Relaxed crystal structures

MnTaO4 (P-1), relaxed in HSE06:
{"group": "P-1", "cell": {"a": 4.672, "b": 4.989, "c": 5.702, "alpha": 86.76, "beta": 85.55, "gamma": 87.98}, "sites": [["Mn", "2i", 0.0007, 0.2463, 0.3449], ["Ta", "2i", 0.4879, 0.2539, 0.8314], ["O", "2i", 0.2243, 0.9165, 0.3876], ["O", "2i", 0.2316, 0.4375, 0.6346], ["O", "2i", 0.2757, 0.4198, 0.1221], ["O", "2i", 0.2821, 0.9342, 0.897]]}

YTa7O19 (P-6c2), relaxed in HSE06:
{"group": "P-6c2", "cell": {"a": 6.201, "c": 19.881}, "sites": [["Y", "2a", 0, 0, 0], ["Ta", "2c", "1/3", "2/3", 0], ["Ta", "12l", 0.0268, 0.3336, 0.1557], ["O", "4g", 0, 0, 0.1316], ["O", "4h", "1/3", "2/3", 0.1657], ["O", "6k", 0.0442, 0.2925, 0.25], ["O", "12l", 0.0968, 0.3776, 0.0558], ["O", "12l", 0.4201, 0.0867, 0.6532]]}
